Relaxed structures from a DFT study of these cases:
- a 2-atom Mo cluster on α-cristobalite SiO2(101) with 4.9 Si-CH3 per nm²
- a single Mo adatom on α-cristobalite SiO2(101) with 4.9 Si-CH3 per nm²
- a 3-atom Mo cluster on α-cristobalite SiO2(101) with 4.9 Si-CH3 per nm²
- a 4-atom Mo cluster on α-cristobalite SiO2(101) with 4.9 Si-CH3 per nm²
- a 5-atom Mo cluster on α-cristobalite SiO2(101) with 4.9 Si-CH3 per nm²
- a 6-atom Mo cluster on α-cristobalite SiO2(101) with 4.9 Si-CH3 per nm²

They can include metastable forms and reference structures, such as a clean host or a free molecule. Learned potentials proposed many of the starting structures, and made any amorphous part.

A slab (C8H32Mo5O56Si32), relaxed in r2SCAN+rVV10 with the first 40 atoms held:
133
Lattice="12.8567 0 0 -2.0524 12.6918 0 0 0 27.8" pbc="T T F"
H 7.08 2.814 2
H 3.353 5.987 2
H -0.375 9.16 2
H 8.755 12.333 2
H 1.73 0.184 2.474
H 10.859 3.357 2.474
H 7.132 6.53 2.474
H 3.405 9.703 2.474
O 5.86 1.102 3.332
O 2.133 4.275 3.332
O 11.262 7.448 3.332
O 7.535 10.621 3.332
Si 6.589 2.542 3.355
Si 2.862 5.715 3.355
Si -0.866 8.888 3.355
Si 8.264 12.061 3.355
Si 2.254 0.294 3.843
O 9.266 0.518 3.774
Si 11.383 3.467 3.843
O 5.539 3.691 3.774
Si 7.656 6.64 3.843
O 1.812 6.864 3.774
Si 3.929 9.813 3.843
O 10.942 10.037 3.774
O 0 2.816 3.898
O 9.129 5.989 3.898
O 5.402 9.162 3.898
O 1.675 12.335 3.898
Si 5.232 0.017 4.345
O 2.383 1.84 4.29
Si 1.505 3.19 4.345
O 11.512 5.013 4.29
Si 10.634 6.363 4.345
O 7.785 8.186 4.29
Si 6.907 9.536 4.345
O 4.058 11.359 4.29
O 7.806 2.577 4.414
O 4.078 5.75 4.414
O 0.351 8.923 4.414
O 9.48 12.096 4.414
Si 9.102 1.72 4.843
Si 5.375 4.892 4.844
Si 1.648 8.064 4.845
Si 10.777 11.239 4.845
O 10.409 2.672 4.864
O 6.68 5.846 4.865
O 2.954 9.016 4.865
O -0.775 12.191 4.866
O 5.29 0.688 5.818
O 1.562 3.79 5.843
O 10.675 6.987 5.837
O 6.932 10.144 5.844
O 8.89 1.126 6.324
O 5.159 4.302 6.326
O 1.44 7.469 6.334
O 10.569 10.652 6.336
O 1.93 11.667 7.239
Si 4.735 0.404 7.304
Si 1.011 3.556 7.337
O 9.328 5.304 7.331
Si 10.104 6.714 7.318
Si 6.392 9.906 7.345
O 0.207 2.161 7.407
O 5.627 8.488 7.414
O 0.023 4.787 7.689
O 9.096 7.905 7.731
Si 9.519 1.298 7.801
O 3.695 1.554 7.758
Si 5.791 4.466 7.803
Si 2.079 7.682 7.802
O -0.16 10.179 7.838
Si -1.632 10.832 7.802
O 5.38 11.088 7.757
O 10.979 0.611 7.857
O 7.249 3.776 7.855
O 3.514 6.959 7.902
O 9.682 2.857 8.21
O 5.942 6.021 8.223
O 2.257 9.239 8.164
O -1.51 12.382 8.233
Si 8.744 4.178 8.348
Si 1.348 10.581 8.295
O 5.926 0.412 8.399
Si 12.462 1.013 8.387
O 2.207 3.586 8.424
O 11.301 6.715 8.41
Si 5.019 7.35 8.403
O 7.631 9.956 8.395
O 8.533 0.572 8.848
O 4.816 3.722 8.849
Si -0.209 5.915 8.821
Si 8.932 9.092 8.822
Si 3.527 2.739 8.862
O 1.04 6.995 8.871
O 10.263 10.044 8.858
Si 5.195 12.272 8.86
C 1.459 11.257 10.007
C 12.397 1.543 10.15
C 8.708 4.773 10.093
H 2.026 12.185 10.079
H 7.892 5.488 10.219
C 4.981 7.892 10.164
H 11.546 2.209 10.311
H 9.631 5.269 10.398
H 4.057 8.439 10.382
H 5.819 8.54 10.427
H 0.428 11.416 10.377
H 0.441 2.069 10.467
C -0.263 5.234 10.529
C 8.768 8.456 10.544
C 3.337 2.115 10.583
H 11.748 4.552 10.639
H 1.991 10.487 10.613
C 5.02 11.628 10.572
H 2.57 1.344 10.668
H 0.651 4.659 10.704
H 7.892 7.817 10.669
H 4.241 10.872 10.675
H 12.27 0.673 10.799
H 8.528 3.94 10.776
H 4.998 7.024 10.828
H 4.281 1.697 10.939
H 9.616 7.806 10.858
H 5.965 11.182 10.892
Mo 0.308 7.694 11.067
H 3.07 2.938 11.25
Mo -1.454 9.123 11.26
H 8.674 9.27 11.274
H 4.792 12.441 11.266
H -0.401 5.891 11.471
Mo 0.726 10.258 12.391
Mo 1.665 8.312 12.856
Mo -0.814 8.826 13.401

A slab (C8H32Mo5O56Si32), relaxed in r2SCAN+rVV10 with the first 40 atoms held:
133
Lattice="12.8567 0 0 -2.0524 12.6918 0 0 0 27.8" pbc="T T F"
H 7.08 2.814 2
H 3.353 5.987 2
H -0.375 9.16 2
H 8.755 12.333 2
H 1.73 0.184 2.474
H 10.859 3.357 2.474
H 7.132 6.53 2.474
H 3.405 9.703 2.474
O 5.86 1.102 3.332
O 2.133 4.275 3.332
O 11.262 7.448 3.332
O 7.535 10.621 3.332
Si 6.589 2.542 3.355
Si 2.862 5.715 3.355
Si -0.866 8.888 3.355
Si 8.264 12.061 3.355
Si 2.254 0.294 3.843
O 9.266 0.518 3.774
Si 11.383 3.467 3.843
O 5.539 3.691 3.774
Si 7.656 6.64 3.843
O 1.812 6.864 3.774
Si 3.929 9.813 3.843
O 10.942 10.037 3.774
O 0 2.816 3.898
O 9.129 5.989 3.898
O 5.402 9.162 3.898
O 1.675 12.335 3.898
Si 5.232 0.017 4.345
O 2.383 1.84 4.29
Si 1.505 3.19 4.345
O 11.512 5.013 4.29
Si 10.634 6.363 4.345
O 7.785 8.186 4.29
Si 6.907 9.536 4.345
O 4.058 11.359 4.29
O 7.806 2.577 4.414
O 4.078 5.75 4.414
O 0.351 8.923 4.414
O 9.48 12.096 4.414
Si 9.103 1.72 4.843
Si 5.376 4.892 4.844
Si 1.648 8.065 4.842
Si 10.775 11.237 4.85
O 10.408 2.673 4.864
O 6.68 5.847 4.864
O 2.954 9.016 4.865
O -0.775 12.188 4.866
O 5.301 0.687 5.818
O 1.545 3.798 5.844
O 10.687 6.984 5.836
O 6.928 10.156 5.837
O 8.897 1.123 6.324
O 5.166 4.303 6.328
O 1.431 7.466 6.324
O 10.565 10.648 6.345
O 1.96 11.648 7.229
Si 4.748 0.393 7.303
Si 1.014 3.55 7.347
O 9.364 5.295 7.349
Si 10.135 6.707 7.322
Si 6.405 9.906 7.339
O 0.229 2.142 7.398
O 5.676 8.471 7.422
O 9.107 7.894 7.716
Si 9.534 1.288 7.799
O 3.698 1.531 7.755
O 7.269 3.776 7.845
Si 5.803 4.452 7.805
O 0.015 4.754 7.752
O 3.539 6.955 7.839
Si 2.086 7.653 7.787
O -0.143 10.169 7.808
Si -1.611 10.823 7.803
O 5.378 11.068 7.771
O 10.993 0.602 7.855
O 9.694 2.844 8.216
O 5.95 6.004 8.244
O 2.263 9.211 8.171
O -1.504 12.367 8.24
Si 1.365 10.562 8.275
O 5.938 0.404 8.4
Si 12.477 1.007 8.389
O 2.226 3.575 8.417
Si 8.762 4.168 8.353
O 11.334 6.74 8.407
Si 5.026 7.335 8.386
O 7.665 9.981 8.363
O 8.549 0.555 8.844
O 4.835 3.691 8.844
Si -0.185 5.931 8.849
Si 8.929 9.077 8.798
Si 3.536 2.716 8.862
O 1.093 6.947 8.863
O 10.293 10.007 8.871
Si 5.207 12.265 8.86
C 1.454 11.216 9.996
C 12.421 1.541 10.15
C 8.716 4.752 10.102
C 4.923 7.885 10.143
H 7.883 5.444 10.236
H 2.269 11.922 10.153
H 4.059 8.54 10.278
H 0.498 11.685 10.278
H 11.506 2.102 10.354
H 0.415 2.164 10.429
H 9.63 5.264 10.407
H 5.806 8.432 10.475
C 8.726 8.46 10.521
C 3.354 2.08 10.577
H 11.815 4.438 10.587
C -0.322 5.259 10.561
H 7.93 7.717 10.587
H 1.621 10.277 10.589
C 5.04 11.625 10.577
H 2.571 1.327 10.68
H 4.271 10.859 10.67
H 12.436 0.654 10.793
H 8.558 3.91 10.78
H 4.786 7.027 10.805
H 4.294 1.634 10.908
H 0.644 4.862 10.884
H 5.99 11.189 10.895
H 9.6 7.899 10.956
Mo 11.042 9.467 11.103
H 8.462 9.265 11.22
H 3.123 2.9 11.262
H 4.803 12.435 11.271
H -0.68 5.957 11.351
Mo -0.01 8.114 11.388
Mo 0.527 10.545 12.413
Mo -1.62 10.977 12.831
Mo -0.484 8.752 13.497

A slab (C8H32Mo5O56Si32), relaxed in PBEsol with the first 40 atoms held:
133
Lattice="12.8567 0 0 -2.0524 12.6918 0 0 0 27.8" pbc="T T F"
H 7.08 2.814 2
H 3.353 5.987 2
H -0.375 9.16 2
H 8.755 12.333 2
H 1.73 0.184 2.474
H 10.859 3.357 2.474
H 7.132 6.53 2.474
H 3.405 9.703 2.474
O 5.86 1.102 3.332
O 2.133 4.275 3.332
O 11.262 7.448 3.332
O 7.535 10.621 3.332
Si 6.589 2.542 3.355
Si 2.862 5.715 3.355
Si -0.866 8.888 3.355
Si 8.264 12.061 3.355
Si 2.254 0.294 3.843
O 9.266 0.518 3.774
Si 11.383 3.467 3.843
O 5.539 3.691 3.774
Si 7.656 6.64 3.843
O 1.812 6.864 3.774
Si 3.929 9.813 3.843
O 10.942 10.037 3.774
O 0 2.816 3.898
O 9.129 5.989 3.898
O 5.402 9.162 3.898
O 1.675 12.335 3.898
Si 5.232 0.017 4.345
O 2.383 1.84 4.29
Si 1.505 3.19 4.345
O 11.512 5.013 4.29
Si 10.634 6.363 4.345
O 7.785 8.186 4.29
Si 6.907 9.536 4.345
O 4.058 11.359 4.29
O 7.806 2.577 4.414
O 4.078 5.75 4.414
O 0.351 8.923 4.414
O 9.48 12.096 4.414
Si 9.106 1.719 4.856
O 10.415 2.674 4.881
Si 5.378 4.891 4.855
O 6.686 5.848 4.881
Si 1.651 8.063 4.857
O 2.96 9.018 4.882
Si 10.78 11.239 4.855
O -0.768 12.193 4.883
O 5.291 0.669 5.836
O 10.671 6.981 5.85
O 1.564 3.786 5.854
O 6.931 10.128 5.861
O 8.894 1.134 6.349
O 5.16 4.304 6.347
O 1.444 7.468 6.354
O 10.563 10.659 6.355
Si 4.74 0.409 7.337
Si 10.106 6.711 7.342
O 1.917 11.678 7.312
O 0.199 2.169 7.434
Si 1.013 3.564 7.359
O 9.318 5.302 7.361
Si 6.393 9.905 7.374
O 5.607 8.494 7.464
O 0.028 4.807 7.706
Si 9.524 1.306 7.836
O 3.703 1.58 7.768
Si 5.795 4.474 7.832
Si 2.082 7.686 7.83
O 9.094 7.909 7.76
Si -1.626 10.843 7.823
O 5.386 11.104 7.777
O 10.982 0.603 7.898
O 7.249 3.763 7.893
O 3.513 6.942 7.945
O -0.16 10.164 7.853
O 2.279 9.245 8.197
O 9.696 2.865 8.261
O 5.963 6.031 8.257
O -1.49 12.394 8.268
O 5.927 0.428 8.445
Si 12.466 1.023 8.434
Si 8.742 4.183 8.4
O 11.297 6.722 8.448
O 7.628 9.953 8.441
Si 1.339 10.572 8.357
O 2.204 3.598 8.461
Si 5.016 7.348 8.461
O 8.537 0.584 8.896
Si 3.531 2.747 8.897
O 4.815 3.746 8.896
Si -0.212 5.914 8.873
O 1.037 7.016 8.917
Si 8.943 9.094 8.863
O 10.266 10.066 8.895
Si 5.198 12.275 8.902
C 8.703 4.781 10.146
C 1.399 11.177 10.1
C 12.415 1.557 10.198
C 4.984 7.85 10.236
H 1.881 12.158 10.221
H 11.596 2.277 10.348
H 7.898 5.524 10.26
H 0.324 11.206 10.442
H 0.495 2.036 10.517
H 9.646 5.254 10.458
H 4.063 8.412 10.479
H 5.846 8.474 10.516
C 3.352 2.11 10.618
C -0.255 5.316 10.608
C 8.833 8.495 10.61
C 5.028 11.636 10.62
H 2.568 1.344 10.706
H 2 10.408 10.678
H 4.21 10.909 10.741
H 8.491 3.945 10.831
H 0.652 4.719 10.803
H 11.729 4.668 10.79
H 7.943 7.876 10.805
H 12.235 0.689 10.853
H 4.987 6.951 10.873
H 9.682 7.813 10.931
H 5.966 11.148 10.925
H 4.305 1.673 10.956
Mo 0.275 7.67 11.05
H 3.106 2.937 11.303
Mo 11.355 9.113 11.251
H 8.784 9.344 11.323
H 4.849 12.469 11.318
H -0.372 6.012 11.606
Mo 0.69 10.234 12.379
Mo 1.635 8.299 12.847
Mo -0.841 8.783 13.362

A slab (C8H32Mo5O56Si32), relaxed in rev-vdW-DF2 with the first 40 atoms held:
133
Lattice="12.8567 0 0 -2.0524 12.6918 0 0 0 27.8" pbc="T T F"
H 7.08 2.814 2
H 3.353 5.987 2
H -0.375 9.16 2
H 8.755 12.333 2
H 1.73 0.184 2.474
H 10.859 3.357 2.474
H 7.132 6.53 2.474
H 3.405 9.703 2.474
O 5.86 1.102 3.332
O 2.133 4.275 3.332
O 11.262 7.448 3.332
O 7.535 10.621 3.332
Si 6.589 2.542 3.355
Si 2.862 5.715 3.355
Si -0.866 8.888 3.355
Si 8.264 12.061 3.355
Si 2.254 0.294 3.843
O 9.266 0.518 3.774
Si 11.383 3.467 3.843
O 5.539 3.691 3.774
Si 7.656 6.64 3.843
O 1.812 6.864 3.774
Si 3.929 9.813 3.843
O 10.942 10.037 3.774
O 0 2.816 3.898
O 9.129 5.989 3.898
O 5.402 9.162 3.898
O 1.675 12.335 3.898
Si 5.232 0.017 4.345
O 2.383 1.84 4.29
Si 1.505 3.19 4.345
O 11.512 5.013 4.29
Si 10.634 6.363 4.345
O 7.785 8.186 4.29
Si 6.907 9.536 4.345
O 4.058 11.359 4.29
O 7.806 2.577 4.414
O 4.078 5.75 4.414
O 0.351 8.923 4.414
O 9.48 12.096 4.414
Si 9.103 1.716 4.861
O 10.416 2.674 4.891
Si 5.376 4.888 4.861
O 6.688 5.847 4.891
Si 1.649 8.06 4.863
O 2.962 9.016 4.892
Si 10.779 11.235 4.864
O -0.767 12.193 4.892
O 5.291 0.688 5.833
O 1.564 3.795 5.855
O 10.678 6.99 5.851
O 6.933 10.15 5.855
O 8.88 1.111 6.347
O 5.147 4.286 6.349
O 1.427 7.453 6.357
O 10.563 10.635 6.36
Si 4.726 0.407 7.329
Si 10.1 6.716 7.34
O 1.92 11.66 7.274
O 0.208 2.152 7.435
Si 1.005 3.562 7.358
O 9.331 5.291 7.358
O 5.617 8.476 7.43
Si 6.379 9.908 7.362
O -0.003 4.793 7.706
O 9.067 7.904 7.748
Si 9.53 1.276 7.828
O 3.671 1.561 7.776
Si 5.803 4.447 7.829
Si 2.088 7.662 7.828
Si -1.624 10.809 7.833
O 5.348 11.089 7.773
O 10.99 0.564 7.873
O 7.26 3.73 7.87
O 3.52 6.908 7.919
O -0.154 10.125 7.869
O 9.719 2.841 8.246
O 2.297 9.224 8.197
O 5.982 6.009 8.251
Si 1.355 10.558 8.339
O -1.472 12.366 8.271
O 5.912 0.429 8.448
Si 12.472 0.992 8.424
Si 8.754 4.156 8.385
Si 5.026 7.328 8.434
O 7.611 9.97 8.437
O 2.197 3.612 8.466
O 11.289 6.74 8.458
O 8.54 0.562 8.896
Si 3.517 2.742 8.903
O 4.824 3.72 8.9
Si -0.221 5.914 8.867
O 1.047 6.992 8.924
Si 8.914 9.087 8.863
O 10.258 10.037 8.905
Si 5.184 12.267 8.902
C 8.692 4.732 10.145
C 1.454 11.21 10.071
C 12.378 1.507 10.199
C 4.968 7.851 10.209
H 2.016 12.15 10.157
H 11.545 2.211 10.346
H 7.877 5.461 10.27
H 4.054 8.431 10.42
H 0.41 11.353 10.44
H 9.624 5.21 10.479
H 5.832 8.464 10.504
H 0.442 1.99 10.552
C 3.329 2.112 10.633
C -0.268 5.235 10.585
C 8.753 8.447 10.594
C 5.02 11.618 10.624
H 2.562 1.331 10.718
H 11.731 4.558 10.709
H 7.887 7.783 10.72
H 1.99 10.426 10.673
H 4.234 10.858 10.734
H 12.194 0.624 10.831
H 8.486 3.879 10.81
H 0.65 4.652 10.759
H 4.938 6.959 10.856
H 9.627 7.821 10.915
H 5.975 11.168 10.936
H 4.285 1.699 10.989
Mo 0.325 7.681 11.132
H 3.055 2.94 11.305
Mo -1.439 9.132 11.348
H 8.634 9.273 11.318
H 4.798 12.439 11.322
H -0.404 5.905 11.539
Mo 0.751 10.232 12.494
Mo 1.698 8.277 12.943
Mo -0.792 8.783 13.479

A slab (C8H32Mo6O56Si32), relaxed in r2SCAN+rVV10 with the first 40 atoms held:
134
Lattice="12.8567 0 0 -2.0524 12.6918 0 0 0 27.8" pbc="T T F"
H 7.08 2.814 2
H 3.353 5.987 2
H -0.375 9.16 2
H 8.755 12.333 2
H 1.73 0.184 2.474
H 10.859 3.357 2.474
H 7.132 6.53 2.474
H 3.405 9.703 2.474
O 5.86 1.102 3.332
O 2.133 4.275 3.332
O 11.262 7.448 3.332
O 7.535 10.621 3.332
Si 6.589 2.542 3.355
Si 2.862 5.715 3.355
Si -0.866 8.888 3.355
Si 8.264 12.061 3.355
Si 2.254 0.294 3.843
O 9.266 0.518 3.774
Si 11.383 3.467 3.843
O 5.539 3.691 3.774
Si 7.656 6.64 3.843
O 1.812 6.864 3.774
Si 3.929 9.813 3.843
O 10.942 10.037 3.774
O 0 2.816 3.898
O 9.129 5.989 3.898
O 5.402 9.162 3.898
O 1.675 12.335 3.898
Si 5.232 0.017 4.345
O 2.383 1.84 4.29
Si 1.505 3.19 4.345
O 11.512 5.013 4.29
Si 10.634 6.363 4.345
O 7.785 8.186 4.29
Si 6.907 9.536 4.345
O 4.058 11.359 4.29
O 7.806 2.577 4.414
O 4.078 5.75 4.414
O 0.351 8.923 4.414
O 9.48 12.096 4.414
Si 9.102 1.721 4.837
Si 5.375 4.894 4.842
Si 1.648 8.065 4.835
O 10.407 2.672 4.863
O 6.68 5.847 4.863
O 2.952 9.019 4.865
Si 10.775 11.235 4.859
O -0.773 12.185 4.866
O 5.292 0.655 5.833
O 1.54 3.833 5.832
O 10.719 6.951 5.84
O 6.931 10.165 5.832
O 8.883 1.118 6.312
O 5.164 4.313 6.327
O 1.423 7.457 6.308
O 10.577 10.668 6.372
Si 4.74 0.405 7.326
O 0.243 2.162 7.341
Si 1.008 3.583 7.337
Si 10.181 6.784 7.344
Si 6.424 9.954 7.345
O 1.917 11.674 7.31
O 9.332 5.423 7.492
O 5.703 8.519 7.467
O 9.231 8.063 7.614
O 3.711 1.571 7.746
O 10.986 0.637 7.829
Si 9.531 1.334 7.772
O 7.276 3.805 7.825
Si 5.811 4.479 7.796
O -0.012 4.753 7.787
O 3.576 6.975 7.764
Si 2.104 7.633 7.757
Si -1.636 10.868 7.845
O 5.405 11.129 7.759
O -0.182 10.178 7.912
O 9.714 2.902 8.125
O 2.258 9.201 8.136
O 5.974 6.032 8.23
O -1.515 12.421 8.247
Si 1.356 10.532 8.303
O 5.923 0.409 8.432
Si 12.465 1.066 8.352
O 2.224 3.6 8.404
Si 8.756 4.192 8.377
O 11.389 6.822 8.416
Si 5.035 7.352 8.374
O 7.685 10.048 8.36
O 8.538 0.645 8.84
O 4.838 3.733 8.843
O 1.159 6.909 8.839
Si 8.93 9.116 8.797
Si 3.54 2.755 8.852
Si -0.16 5.96 8.873
Si 5.227 12.312 8.863
O 10.255 10.116 8.973
C 12.339 1.716 10.069
H 11.655 2.567 10.082
H 7.883 7.39 10.081
C 4.856 7.85 10.14
C 1.417 11.083 10.066
C 8.677 4.569 10.181
H 4.036 8.565 10.24
H 0.604 11.845 10.159
C 8.571 8.2 10.347
H 7.79 5.16 10.415
H 2.364 11.523 10.375
H 0.442 2.024 10.486
H 9.546 5.12 10.542
C 3.371 2.108 10.563
C -0.339 5.389 10.61
H 5.755 8.308 10.553
H 1.222 10.149 10.646
C 5.127 11.652 10.578
H 11.924 0.912 10.695
H 2.552 1.394 10.686
H 8.608 3.634 10.742
H 4.608 6.978 10.75
H 4.436 10.815 10.676
H 11.67 4.721 10.759
H 9.469 7.757 10.786
H 4.295 1.606 10.861
H 0.565 4.867 10.93
H 6.121 11.306 10.876
H 8.108 8.818 11.117
H 3.203 2.926 11.268
H -0.473 6.264 11.254
Mo 10.703 10.453 11.277
H 4.827 12.43 11.283
Mo -0.19 11.066 11.993
Mo 10.693 12.558 12.984
Mo 9.597 10.587 13.476
Mo -1.329 9.321 13.628
Mo -0.793 11.402 14.418

A slab (C8H32Mo6O56Si32), relaxed in r2SCAN+rVV10 with the first 40 atoms held:
134
Lattice="12.8567 0 0 -2.0524 12.6918 0 0 0 27.8" pbc="T T F"
H 7.08 2.814 2
H 3.353 5.987 2
H -0.375 9.16 2
H 8.755 12.333 2
H 1.73 0.184 2.474
H 10.859 3.357 2.474
H 7.132 6.53 2.474
H 3.405 9.703 2.474
O 5.86 1.102 3.332
O 2.133 4.275 3.332
O 11.262 7.448 3.332
O 7.535 10.621 3.332
Si 6.589 2.542 3.355
Si 2.862 5.715 3.355
Si -0.866 8.888 3.355
Si 8.264 12.061 3.355
Si 2.254 0.294 3.843
O 9.266 0.518 3.774
Si 11.383 3.467 3.843
O 5.539 3.691 3.774
Si 7.656 6.64 3.843
O 1.812 6.864 3.774
Si 3.929 9.813 3.843
O 10.942 10.037 3.774
O 0 2.816 3.898
O 9.129 5.989 3.898
O 5.402 9.162 3.898
O 1.675 12.335 3.898
Si 5.232 0.017 4.345
O 2.383 1.84 4.29
Si 1.505 3.19 4.345
O 11.512 5.013 4.29
Si 10.634 6.363 4.345
O 7.785 8.186 4.29
Si 6.907 9.536 4.345
O 4.058 11.359 4.29
O 7.806 2.577 4.414
O 4.078 5.75 4.414
O 0.351 8.923 4.414
O 9.48 12.096 4.414
Si 9.103 1.721 4.841
Si 5.376 4.893 4.84
Si 1.649 8.066 4.841
Si 10.777 11.236 4.847
O 10.409 2.672 4.865
O 6.681 5.846 4.865
O 2.953 9.019 4.865
O -0.775 12.191 4.866
O 5.282 0.646 5.837
O 1.54 3.81 5.843
O 10.688 6.974 5.84
O 6.939 10.158 5.838
O 8.886 1.123 6.32
O 5.163 4.294 6.319
O 1.437 7.47 6.322
O 10.576 10.627 6.33
Si 4.742 0.374 7.332
Si 1.018 3.554 7.35
Si 10.149 6.704 7.333
Si 6.391 9.887 7.33
O 1.929 11.638 7.319
O 0.258 2.128 7.374
O 9.394 5.282 7.375
O 5.644 8.459 7.356
O 9.101 7.875 7.717
O 11 0.6 7.812
Si 9.534 1.278 7.789
O 3.708 1.532 7.77
O 7.281 3.766 7.812
Si 5.818 4.45 7.785
O -0.01 4.719 7.789
O 3.546 6.934 7.828
Si 2.088 7.624 7.791
Si -1.64 10.791 7.806
O 5.368 11.052 7.766
O -0.174 10.117 7.857
O 9.699 2.827 8.223
O 5.975 6.004 8.211
O 2.254 9.184 8.204
O -1.494 12.35 8.195
Si 12.49 0.983 8.328
Si 5.036 7.326 8.348
Si 1.332 10.513 8.315
O 5.941 0.385 8.419
O 2.233 3.57 8.418
Si 8.765 4.151 8.354
O 11.351 6.76 8.413
O 7.613 9.914 8.395
O 8.561 0.53 8.833
O 4.849 3.706 8.834
O 1.112 6.897 8.845
Si 8.922 9.059 8.803
O 10.231 10.026 8.847
Si 3.553 2.729 8.864
Si -0.185 5.923 8.873
Si 5.215 12.244 8.864
C 12.405 1.509 10.102
C 8.67 4.7 10.114
C 4.966 7.891 10.101
C 1.302 11.129 10.063
H 0.403 11.789 10.113
H 12.021 2.521 10.235
H 4.133 8.585 10.231
H 7.789 5.328 10.259
H 9.544 5.268 10.434
H 5.874 8.402 10.425
H 2.196 11.681 10.358
H 8.03 7.552 10.54
C 8.741 8.379 10.517
H 11.675 0.816 10.573
H 0.547 1.46 10.572
C 3.42 2.109 10.589
C -0.372 5.327 10.602
C 5.07 11.613 10.585
H 2.647 1.351 10.737
H 11.639 4.651 10.729
H 1.179 10.233 10.7
H 4.306 10.843 10.694
H 8.568 3.834 10.772
H 4.797 7.042 10.768
H 4.373 1.666 10.889
H 0.533 4.806 10.925
H 9.682 7.936 10.908
H 6.028 11.188 10.895
H 3.21 2.929 11.28
H -0.522 6.183 11.266
H 8.312 9.101 11.257
H 4.836 12.428 11.275
Mo 10.231 10.007 11.715
Mo -0.268 11.274 12.127
Mo -2.01 12.588 12.168
Mo -1.229 9.497 13.515
Mo 9.4 11.15 13.561
Mo -1.455 11.505 14.596

A slab (C8H32Mo6O56Si32), relaxed in r2SCAN+rVV10 with the first 40 atoms held:
134
Lattice="12.8567 0 0 -2.0524 12.6918 0 0 0 27.8" pbc="T T F"
H 7.08 2.814 2
H 3.353 5.987 2
H -0.375 9.16 2
H 8.755 12.333 2
H 1.73 0.184 2.474
H 10.859 3.357 2.474
H 7.132 6.53 2.474
H 3.405 9.703 2.474
O 5.86 1.102 3.332
O 2.133 4.275 3.332
O 11.262 7.448 3.332
O 7.535 10.621 3.332
Si 6.589 2.542 3.355
Si 2.862 5.715 3.355
Si -0.866 8.888 3.355
Si 8.264 12.061 3.355
Si 2.254 0.294 3.843
O 9.266 0.518 3.774
Si 11.383 3.467 3.843
O 5.539 3.691 3.774
Si 7.656 6.64 3.843
O 1.812 6.864 3.774
Si 3.929 9.813 3.843
O 10.942 10.037 3.774
O 0 2.816 3.898
O 9.129 5.989 3.898
O 5.402 9.162 3.898
O 1.675 12.335 3.898
Si 5.232 0.017 4.345
O 2.383 1.84 4.29
Si 1.505 3.19 4.345
O 11.512 5.013 4.29
Si 10.634 6.363 4.345
O 7.785 8.186 4.29
Si 6.907 9.536 4.345
O 4.058 11.359 4.29
O 7.806 2.577 4.414
O 4.078 5.75 4.414
O 0.351 8.923 4.414
O 9.48 12.096 4.414
Si 9.101 1.721 4.837
Si 5.375 4.894 4.841
Si 1.648 8.065 4.837
O 10.408 2.671 4.865
O 6.681 5.847 4.864
O 2.952 9.019 4.865
Si 10.775 11.235 4.858
O -0.774 12.186 4.867
O 5.287 0.647 5.837
O 1.541 3.837 5.832
O 10.718 6.953 5.84
O 6.937 10.167 5.832
O 8.872 1.119 6.311
O 5.165 4.308 6.324
O 1.429 7.455 6.31
O 10.577 10.661 6.367
Si 4.744 0.403 7.336
O 0.25 2.159 7.33
Si 1.012 3.584 7.337
Si 10.175 6.77 7.341
Si 6.415 9.94 7.339
O 1.918 11.673 7.338
O 5.681 8.509 7.424
O 9.343 5.399 7.476
O 9.207 8.034 7.617
O 10.987 0.631 7.796
Si 9.529 1.324 7.768
O 3.719 1.574 7.751
O 7.278 3.795 7.82
Si 5.816 4.477 7.792
O -0.014 4.747 7.796
O 3.571 6.962 7.783
Si 2.104 7.629 7.764
Si -1.638 10.859 7.842
O 5.401 11.117 7.759
O -0.183 10.171 7.907
O 9.715 2.887 8.137
O 2.259 9.196 8.142
O 5.985 6.033 8.214
O -1.516 12.417 8.228
Si 12.463 1.056 8.323
Si 1.351 10.523 8.319
O 5.936 0.412 8.431
O 2.225 3.595 8.407
Si 8.757 4.182 8.375
O 11.381 6.816 8.416
Si 5.041 7.35 8.362
O 7.662 10.008 8.375
O 8.551 0.622 8.84
O 4.839 3.744 8.842
O 1.149 6.909 8.84
Si 8.927 9.097 8.798
Si 3.546 2.758 8.858
Si -0.167 5.958 8.878
Si 5.23 12.3 8.866
O 10.245 10.101 8.95
C 12.313 1.731 10.039
H 11.881 2.732 10.016
C 4.906 7.87 10.126
C 1.377 11.055 10.089
C 8.674 4.574 10.175
H 7.966 7.373 10.17
H 4.074 8.568 10.242
H 0.567 11.826 10.164
H 7.767 5.136 10.408
C 8.643 8.207 10.379
H 2.319 11.485 10.428
H 9.524 5.16 10.527
H 5.808 8.359 10.498
H 11.613 1.06 10.567
H 0.427 1.773 10.551
C 3.391 2.122 10.572
C -0.347 5.4 10.62
C 5.126 11.645 10.582
H 2.596 1.383 10.709
H 8.641 3.644 10.749
H 1.152 10.126 10.664
H 4.415 10.826 10.687
H 11.639 4.768 10.787
H 4.702 7.005 10.76
H 9.569 7.787 10.787
H 4.33 1.65 10.874
H 0.542 4.847 10.934
H 6.114 11.274 10.872
H 8.202 8.828 11.162
H 3.201 2.941 11.27
H -0.439 6.281 11.262
Mo 10.613 10.455 11.278
H 4.852 12.433 11.286
Mo -0.282 11.129 11.971
Mo 12.693 0.156 12.434
Mo 9.403 11.092 13.331
Mo 11.246 9.843 13.903
Mo -0.999 12.007 14.23
